Relaxed structures: amorphous Fe51Co18Ta17P14

A learned potential made each cell by melting and quenching, and DFT then relaxed it at 0 K.

A cell of the glass, with its volume free (Co17Fe50P14Ta17), relaxed in r2SCAN:
98
Lattice="10.7305 0 0 0 10.7305 0 0 0 10.7305" pbc="T T T"
Fe 10.517 2.082 0.209
Ta 0.729 4.997 0.21
Fe 2.48 2.996 0.348
Fe 8.947 3.947 0.315
Ta 2.712 9.31 0.304
P 6.757 3.865 0.458
P 3.224 5.241 0.707
Fe 10.719 10.032 0.674
Fe 4.054 1.204 0.895
P 6.795 8.574 0.864
P 1.618 0.86 1.125
Fe 4.625 7.185 1.064
Fe 7.128 6.139 1.163
Co 8.538 0.361 1.284
Co 10.166 7.342 1.29
Co 2.057 6.974 1.494
Co 6.467 1.783 1.649
Fe 5.198 9.994 1.803
P 9.424 5.415 1.933
Ta 4.796 3.797 2.02
Fe 10.445 3.457 2.443
Fe 1.047 8.916 2.44
Co 7.729 4.068 2.456
P 8.614 2.06 2.585
Ta 8.898 8.997 2.627
Fe 2.37 2.355 2.688
Fe 2.009 4.704 2.661
Fe 2.9 10.718 2.715
Co 3.645 8.579 2.883
Ta 0.126 0.723 3.215
Ta 6.122 7.891 3.166
Fe 4.179 6.134 3.432
Co 8.231 6.598 3.412
Fe 0.17 6.206 3.546
Fe 7.362 0.222 3.561
Ta 4.769 1.208 3.689
P 2.192 7.267 3.69
Fe 6.21 5.137 3.991
Fe 6.818 2.691 4.236
Fe 3.719 3.62 4.274
Co 0.875 3.527 4.494
P 10.617 9.189 4.471
Fe 9.139 2.193 4.823
Ta 8.859 4.667 4.836
Co 2.508 1.597 4.94
Fe 5.188 9.575 4.88
Fe 2.378 5.513 5.017
Ta 2.401 9.859 4.993
Fe 7.526 8.889 5.168
Fe 9.381 7.352 5.433
Fe 3.854 7.635 5.533
Fe 9.073 10.695 5.539
Fe 6.234 7.013 5.605
Co 1.236 7.698 5.626
P 0.398 1.41 5.729
Fe 6.682 0.703 5.821
Fe 4.587 5.096 5.895
Fe 0.338 5.502 6.041
Fe 4.896 2.463 6.094
Co 4.14 0.227 6.58
P 6.846 5.028 6.644
Ta 2.4 3.562 6.688
Fe 0.277 9.795 6.663
Fe 10.474 3.316 6.794
Ta 7.851 2.735 7.08
Co 1.853 0.786 7.267
Co 2.48 6.29 7.29
P 8.697 9.112 7.265
Fe 9.114 5.287 7.377
Ta 5.978 9.258 7.525
Co 7.739 7.137 7.566
Ta 10.6 7.488 7.842
Ta 2.686 8.876 7.887
Fe 5.267 3.858 8
Ta 4.923 6.572 7.959
Co 7.952 0.228 8.089
Fe 5.817 1.308 8.076
Fe 10.204 1.365 8.096
Co 0.741 5.203 8.436
Fe 3.541 2.13 8.571
Co 1.178 2.878 8.935
P 9.743 3.734 9.001
Fe 0.301 9.888 9.013
P 4.138 10.607 9.03
Fe 3.101 4.497 9.15
Fe 7.317 4.834 9.072
Fe 1.919 0.749 9.647
Fe 7.776 2.255 9.721
Fe 2.904 6.848 9.723
Fe 6.748 7.155 9.748
Fe 9.275 6.151 9.819
P 9.161 0.414 9.936
Fe 4.866 8.545 9.913
Ta 8.7 8.724 9.974
Fe 5.235 2.664 10.108
Fe 0.698 7.741 10.165
Ta 6.431 0.067 10.296
Fe 5.188 5.336 10.287

A cell of the glass, with its volume free (Co19Fe52P14Ta17), relaxed in r2SCAN:
102
Lattice="10.8459 0 0 0 10.8459 0 0 0 10.8459" pbc="T T T"
Fe 6.395 0.091 0.117
Fe 1.054 2.563 0.05
Fe 7.96 2.26 0.167
Ta 1.192 5.153 0.415
Fe 8.959 4.681 0.487
Co 2.897 7.094 0.574
Co 7.965 8.885 0.609
Fe 5.294 2.578 0.834
Fe 4.039 9.606 0.807
P 10.357 1.174 0.917
Fe 6.985 6.526 1.007
Co 4.48 5.07 1.057
Ta 9.567 7.123 1.113
P 4.912 7.299 1.17
Co 10.55 9.624 1.173
P 1.943 9.144 1.339
Fe 2.891 3.201 1.42
Co 1.744 0.494 1.625
Fe 6.801 4.15 1.673
Fe 0.946 7.273 2.012
Co 5.918 8.948 2.205
Ta 8.197 10.713 2.207
Co 5.426 0.52 2.267
P 6.908 2.048 2.54
Fe 0.644 3.019 2.456
Fe 9.081 2.975 2.497
Co 10.627 5.23 2.608
P 3.476 1.49 2.741
Co 2.466 5.224 2.671
Fe 8.269 5.52 2.916
Fe 3.324 7.573 2.957
Fe 10.483 0.692 3.072
Fe 4.756 3.464 3.104
Fe 7.701 7.916 3.302
Ta 5.532 5.945 3.384
Ta 0.813 9.298 3.642
Ta 3.713 10.082 3.68
Fe 2.621 3.223 4.147
Fe 6.94 3.666 4.117
Fe 1.731 0.926 4.153
Fe 1.322 6.838 4.237
Fe 6.723 10.069 4.336
P 5.385 8.241 4.401
Ta 9.684 6.852 4.547
Ta 8.401 1.359 4.606
Fe 5.692 1.379 4.745
Co 0.737 4.644 4.676
P 9.024 9.515 4.682
Fe 9.226 4.169 4.828
Fe 0.079 2.453 4.892
Fe 3.227 5.508 4.94
Fe 7.258 5.761 5.288
Co 10.576 0.131 5.373
Co 2.802 8.118 5.449
Fe 3.445 1.414 5.699
Fe 4.948 3.992 5.687
Fe 0.108 8.526 5.953
Fe 5.048 6.826 6.093
Fe 1.94 10.219 6.082
P 2.059 3.804 6.332
Ta 4.775 9.777 6.338
Ta 7.703 8.105 6.445
Fe 7.253 0.036 6.62
Ta 7.347 3.207 6.62
Ta 1.097 6.185 6.807
Fe 1.096 1.568 6.923
Co 9.352 1.785 6.892
Co 8.906 5.628 7.012
Fe 10.441 3.865 7.118
Fe 5.419 1.496 7.173
Fe 3.6 5.187 7.485
P 3.459 7.546 7.535
Fe 6.44 5.686 7.583
P 9.941 7.527 7.682
Ta 9.787 10.197 7.681
Fe 3.465 2.657 7.817
Fe 3.161 0.16 8.082
Fe 5.804 8.142 8.091
Fe 1.44 8.766 8.065
P 5.329 3.886 8.19
Fe 1.493 4.038 8.636
Fe 7.776 1.118 8.67
Co 5.43 10.502 8.848
Fe 8.352 3.905 8.897
P 1.822 1.789 9.033
P 7.503 9.498 8.994
Co 10.257 1.709 9.098
Fe 2.255 6.364 9.123
Co 10.461 6.003 9.256
Ta 7.9 6.752 9.387
Co 3.483 8.955 9.382
Fe 5.775 2.124 9.455
Ta 4.793 6.345 9.621
Fe 9.721 8.6 9.678
P 10.394 3.849 9.757
Fe 3.607 3.817 9.991
Ta 0.922 10.529 9.957
Fe 6.471 4.446 10.21
Fe 0.923 7.835 10.417
Fe 9.005 10.801 10.379
Co 5.912 8.51 10.458
Ta 3.623 1.026 10.617

A cell of the glass, with its volume free (Co17Fe50P14Ta17), relaxed in r2SCAN:
98
Lattice="10.7374 0 0 0 10.7374 0 0 0 10.7374" pbc="T T T"
Co 6.396 4.966 0.02
Fe 6.931 2.286 0.126
Fe 3.835 8.058 0.301
Co 4.405 1.427 0.394
Fe 10.445 0.033 0.497
Fe 0.34 4.124 0.452
Fe 1.811 6.328 0.657
Fe 1.716 8.999 1.142
Fe 2.821 3.509 1.392
Ta 8.219 8.882 1.381
Ta 9.946 6.374 1.504
Fe 4.557 5.864 1.611
Fe 6.294 0.291 1.688
Fe 8.596 0.867 1.753
Fe 5.675 3.497 1.811
Fe 4.033 10.114 1.809
Fe 5.704 8.433 1.891
Fe 2.089 0.704 1.97
Fe 0.188 2.071 2.184
Ta 7.27 6.144 2.191
Ta 8.624 3.443 2.299
Fe 3.477 7.834 2.619
Co 4.45 1.735 2.738
Fe 0.64 4.575 2.723
P 2.494 5.778 2.806
Ta 10.473 9.911 2.84
Fe 1.01 7.579 2.964
P 6.874 1.721 3.409
Co 2.226 2.683 3.542
Fe 4.105 4.419 3.493
P 6.929 8.148 3.701
Co 7.711 10.224 3.711
Fe 2.301 9.533 3.753
Co 6.454 4.515 3.993
Fe 9.103 5.249 3.973
Fe 5.237 6.675 3.963
Fe 9.268 1.258 4.052
Ta 9.265 7.749 4.22
Fe 0.884 0.766 4.405
P 3.234 0.827 4.383
Ta 4.908 9.591 4.465
Fe 0.532 6.068 4.725
Ta 0.037 3.387 4.847
Fe 5.146 2.589 4.933
Fe 8.027 3.137 4.876
Ta 2.905 6.975 5.101
P 2.799 4.012 5.237
Fe 0.767 8.714 5.359
Fe 9.456 10.052 5.73
Ta 7.391 6.071 5.827
Ta 7.033 0.925 5.916
Fe 4.732 5.096 5.911
Fe 7.323 8.866 5.867
Fe 2.118 2.055 6.06
Fe 5.155 7.58 6.336
Fe 4.28 0.825 6.409
P 0.788 0.091 6.491
Fe 9.737 1.571 6.467
Co 10.076 5.63 6.667
Fe 6.615 3.622 6.76
P 8.969 3.77 6.764
Fe 1.553 4.738 6.852
P 1.085 7.131 7.047
Ta 3.029 9.157 6.985
Fe 5.694 9.861 7.308
Ta 9.28 7.835 7.441
Ta 4.078 3.245 7.648
Fe 3.2 6.269 7.717
Co 0.519 9.189 7.867
Fe 8.091 10.463 7.864
P 1.636 2.823 8.11
Fe 2.13 0.607 8.153
Fe 6.871 7.979 8.204
Fe 8.203 5.28 8.337
Ta 5.669 5.79 8.28
Co 6.121 1.423 8.439
Co 8.355 2.381 8.5
P 4.257 0.4 8.63
Fe 10.222 0.734 8.748
Fe 10.401 3.654 8.766
Co 4.492 8.098 8.771
P 6.433 3.54 9.029
Fe 1.977 7.673 9.337
Fe 10.617 6.032 9.421
Co 2.03 4.626 9.513
P 8.464 9.033 9.601
P 1.159 10.024 9.741
Co 3.856 5.881 10.047
Co 8.212 6.856 10.139
Co 8.127 0.424 10.191
Ta 5.91 9.863 10.167
Fe 4.423 3.573 10.265
Co 3.208 10.236 10.267
Ta 1.612 1.875 10.428
Fe 10.462 8.306 10.461
Fe 8.707 4.525 10.572
Co 9.584 2.307 10.715
P 5.986 7.157 10.71

A cell of the glass, with its volume free (Co19Fe52P14Ta17), relaxed in r2SCAN:
102
Lattice="10.8644 0 0 0 10.8644 0 0 0 10.8644" pbc="T T T"
Fe 8.018 0.651 0.092
P 4.725 9.058 0.069
Fe 7.934 6.242 0.215
Ta 3.31 0.462 0.317
Fe 9.968 8.107 0.398
Co 10.233 10.618 0.352
P 0.992 1.481 0.455
Co 0.293 3.579 0.537
P 4.379 4.415 0.684
Co 2.837 2.93 0.863
Ta 8.428 3.456 0.934
Fe 10.167 5.68 0.878
Ta 5.649 2.319 1.106
Fe 6.035 10.616 1.159
Ta 4.081 6.788 1.437
P 1.305 7.432 1.428
Co 6.251 5.32 1.592
Co 2.859 8.95 1.572
Fe 1.705 5.117 1.697
Fe 6.337 8.109 1.859
Fe 9.992 1.494 2.095
Fe 8.333 9.985 2.108
Co 1.412 0.257 2.265
Fe 10.746 9.3 2.274
P 7.566 1.4 2.355
Fe 8.586 7.689 2.388
Fe 1.528 2.752 2.778
Fe 8.469 5.41 2.78
P 3.609 10.443 2.873
Fe 3.708 1.699 3.039
Fe 6.927 3.693 3.117
Fe 10.263 3.916 3.077
Ta 4.051 4.216 3.168
Fe 2.755 6.683 3.428
Ta 10.856 6.706 3.415
Fe 4.577 8.573 3.524
Fe 5.994 10.543 3.528
Ta 5.943 6.333 3.97
P 10.73 0.015 4.073
Co 1.557 4.859 4.183
Ta 1.846 9.104 4.201
Fe 8.416 0.617 4.266
Fe 7.385 8.789 4.285
Ta 5.855 2.021 4.474
Fe 9.846 8.865 4.532
Co 1.691 1.045 4.619
Fe 8.669 6.734 4.892
P 0.983 3.058 5.082
Ta 8.219 3.899 5.223
P 3.656 7.467 5.256
Ta 3.834 0.103 5.41
Fe 3.358 2.746 5.446
Fe 10.123 1.811 5.541
Fe 5.505 4.212 5.55
Fe 3.394 5.275 5.541
Fe 10.487 5.143 5.575
Co 1.445 7.054 5.796
Fe 5.409 8.754 5.779
Fe 6.681 10.717 5.88
P 7.038 5.923 6.239
Fe 9.108 10.383 6.294
Co 7.855 1.756 6.571
Fe 10.204 7.929 6.65
Ta 1.022 10.264 6.657
Fe 1.502 4.402 6.934
Fe 5.033 6.549 6.852
Co 3.22 8.657 7.039
Fe 5.538 1.862 7.133
Fe 1.455 1.998 7.137
Ta 7.709 8.296 7.141
Fe 9.001 5.623 7.326
P 5.06 10.398 7.523
Co 9.454 3.246 7.604
P 10.174 1.091 7.739
Fe 6.782 4.114 7.652
Ta 3.915 3.941 7.763
P 0.392 6.251 7.757
Co 2.668 6.296 7.913
Co 3.443 1.182 8.059
Co 7.362 10.669 8.271
Fe 1.139 8.353 8.359
Fe 5.412 8.455 8.543
Co 7.089 6.424 8.676
Ta 9.769 9.756 8.853
P 4.698 6.11 8.972
Fe 3.181 9.897 8.97
Fe 0.19 4.414 9.134
Fe 1.171 0.362 9.208
Ta 7.343 2.272 9.23
Fe 9.493 7.045 9.198
Co 1.961 2.734 9.44
Co 8.688 4.571 9.537
Fe 5.505 0.242 9.727
Fe 4.545 2.589 9.742
Fe 10.025 1.994 9.899
Fe 3.177 7.683 9.871
Fe 6.136 4.487 10.028
Fe 2.744 4.922 10.089
Fe 1.006 6.529 10.157
Ta 7.503 8.881 10.334
Co 5.753 7.083 10.559
Fe 1.273 9.235 10.662
